Relaxed surfaces of Mn5Ir (Cmmm)

Miller indices refer to the conventional cell with roughly a = 3.7 Å, b = 11.1 Å, c = 3.6 Å. A slab's termination, or an adsorbate's site, needn't be the most stable one. Unless it was free, the lattice is the bulk crystal's, which may come from another functional.

A (131) slab with Mn10 beyond the crystal's formula (Ir8Mn50, net moment 35.5 μB), relaxed in r2SCAN:
58
Lattice="5.4405 0 0 2.8239 14.0153 0 0 0 23.2292" pbc="T T F"
Mn 4.138 0.594 7.044
Mn 1.381 0.556 7.108
Mn 2.713 7.574 7.101
Mn 5.442 7.757 7.128
Mn 3.975 10.05 7.148
Mn 5.383 2.928 7.224
Mn 2.652 2.954 7.168
Mn 4.314 5.283 7.161
Mn 6.787 10.063 7.234
Mn 5.549 12.311 7.156
Ir 2.8 12.374 7.367
Ir 4.051 3.857 9.335
Mn 2.768 6.169 9.339
Mn 5.499 6.158 9.294
Mn 5.384 1.507 9.422
Mn 2.674 1.551 9.428
Mn 1.323 3.837 9.363
Mn 6.786 8.518 9.403
Mn 4.063 8.56 9.411
Ir 5.447 10.833 9.41
Mn 6.832 13.128 9.402
Mn 4.15 13.165 9.422
Mn 2.737 10.831 9.464
Mn 2.689 4.546 11.55
Ir 1.308 2.257 11.615
Mn 4.029 2.257 11.615
Mn 5.406 4.558 11.555
Mn 4.101 6.952 11.603
Mn 6.795 6.968 11.612
Ir 2.72 9.264 11.615
Mn 5.441 9.264 11.615
Mn 4.086 11.56 11.617
Mn 6.78 11.576 11.626
Mn 5.475 13.97 11.675
Mn 8.192 13.982 11.679
Mn 2.673 3.006 13.807
Mn 5.383 2.962 13.801
Mn 1.291 5.363 13.807
Mn 4.049 5.4 13.828
Mn 2.703 7.697 13.765
Ir 5.434 7.695 13.819
Mn 4.095 10.011 13.826
Mn 6.818 9.968 13.818
Mn 1.293 0.676 13.866
Ir 4.006 0.656 13.895
Mn 2.672 12.359 13.89
Mn 5.382 12.371 13.936
Ir 2.64 6.154 15.862
Mn 2.674 1.585 16.005
Mn 4.094 8.465 15.995
Mn 5.405 1.559 16.061
Mn 1.236 3.957 16.121
Mn 5.332 6.217 16.074
Mn 6.906 8.478 16.081
Mn 5.44 10.771 16.101
Mn 2.728 10.954 16.128
Mn 6.567 13.245 16.068
Mn 3.919 3.919 16.185

A (131) slab with Mn2 beyond the crystal's formula (Ir10Mn52, net moment 25.2 μB), relaxed in r2SCAN:
62
Lattice="5.4405 0 0 2.8239 14.0153 0 0 0 27.6521" pbc="T T F"
Mn 4.845 6.308 7.394
Mn 2.781 4.49 9.229
Mn 5.553 4.508 9.226
Mn 5.473 9.109 9.227
Mn 4.113 2.172 9.326
Mn 4.12 11.431 9.279
Mn 6.883 11.467 9.257
Mn 5.414 13.873 9.339
Mn 8.192 13.923 9.439
Ir 1.374 2.217 9.538
Mn 3.963 6.865 9.545
Mn 6.782 6.905 9.452
Ir 2.757 9.19 9.529
Mn 6.766 9.955 11.538
Mn 1.289 0.662 11.639
Ir 3.991 0.673 11.605
Mn 2.682 2.998 11.579
Mn 5.369 2.956 11.559
Mn 1.28 5.349 11.604
Ir 5.39 7.666 11.623
Mn 4.096 9.995 11.565
Mn 2.693 12.367 11.605
Mn 5.424 12.407 11.609
Mn 4.007 5.373 11.652
Mn 2.659 7.678 11.685
Mn 2.627 1.382 13.812
Mn 5.337 1.396 13.817
Mn 1.28 3.801 13.84
Mn 4.02 3.772 13.823
Ir 2.651 6.097 13.826
Mn 5.371 6.097 13.826
Mn 4.023 8.393 13.813
Mn 6.723 8.422 13.829
Mn 2.676 10.811 13.841
Mn 5.406 10.798 13.836
Ir 4.063 13.104 13.826
Mn 6.783 13.104 13.826
Mn 2.643 4.516 15.967
Ir 5.353 4.528 16.029
Mn 4.022 6.845 16.049
Mn 6.736 6.821 16.001
Mn 4.013 11.532 16.013
Ir 6.752 11.52 16.047
Mn 5.433 13.842 16.047
Mn 8.143 13.802 16.043
Mn 1.207 2.198 16.087
Mn 3.977 2.239 16.114
Mn 2.62 9.195 16.074
Mn 5.374 9.238 16.093
Ir 2.545 3.003 18.123
Mn 1.339 5.329 18.107
Ir 3.929 9.977 18.114
Mn 3.96 5.288 18.2
Mn 5.375 12.286 18.213
Mn 6.63 10.021 18.326
Mn 2.712 12.336 18.313
Mn 3.859 0.727 18.396
Mn 1.182 0.762 18.373
Mn 5.27 3.085 18.425
Mn 2.521 7.704 18.423
Mn 5.19 7.685 18.426
Mn 5.898 5.885 20.258

A (131) slab with IrMn3 beyond the crystal's formula (Ir10Mn48, net moment 46.3 μB), relaxed in r2SCAN:
58
Lattice="7.1485 0 0 -2.1492 10.6667 0 0 0 23.2292" pbc="T T F"
Mn 0.364 1.4 7.04
Mn 4.944 2.226 7.103
Mn 2.426 3.376 7.105
Mn -0.215 4.109 7.148
Mn -0.779 6.766 7.062
Mn -1.387 9.39 7.074
Mn 2.932 0.631 7.24
Mn 3.707 7.38 7.158
Mn 1.279 8.723 7.212
Ir 4.55 4.898 7.346
Ir 3.374 10.32 7.335
Mn 1.459 0.352 9.416
Mn 6.013 1.212 9.353
Ir 3.489 2.132 9.389
Mn 1.002 3.022 9.406
Mn 5.525 3.855 9.42
Mn 2.932 4.829 9.357
Mn 0.413 5.715 9.363
Mn 4.929 6.542 9.375
Ir 2.368 7.463 9.389
Mn -0.12 8.368 9.422
Mn 4.415 9.165 9.365
Mn 1.859 10.133 9.451
Mn 4.458 0.961 11.601
Mn 1.933 1.83 11.615
Mn 6.557 2.699 11.628
Mn 3.914 3.616 11.574
Ir 1.401 4.502 11.599
Mn 3.404 6.271 11.589
Mn 0.859 7.163 11.615
Mn 5.462 8.055 11.64
Mn 2.829 8.914 11.57
Ir 0.317 9.824 11.631
Mn 7.101 0.044 11.655
Mn 6.036 5.412 11.66
Mn 2.865 0.637 13.823
Ir 0.377 1.528 13.84
Mn 2.407 3.308 13.813
Mn -0.141 4.193 13.778
Mn 1.837 5.958 13.807
Ir -0.651 6.863 13.84
Mn 3.341 10.472 13.809
Mn 5.002 2.447 13.876
Mn 4.451 5.162 13.864
Mn 3.937 7.784 13.854
Mn 1.304 8.612 13.866
Mn -1.215 9.498 13.872
Ir 5.491 4.006 15.894
Ir 4.315 9.429 15.884
Mn 0.934 3.028 15.99
Mn 0.439 5.603 16.018
Mn 1.44 0.284 16.124
Mn 6.071 1.434 16.127
Mn 5.158 6.947 16.071
Mn 1.932 10.218 16.082
Mn 3.502 2.26 16.19
Mn 3.104 4.937 16.155
Mn 2.496 7.561 16.168
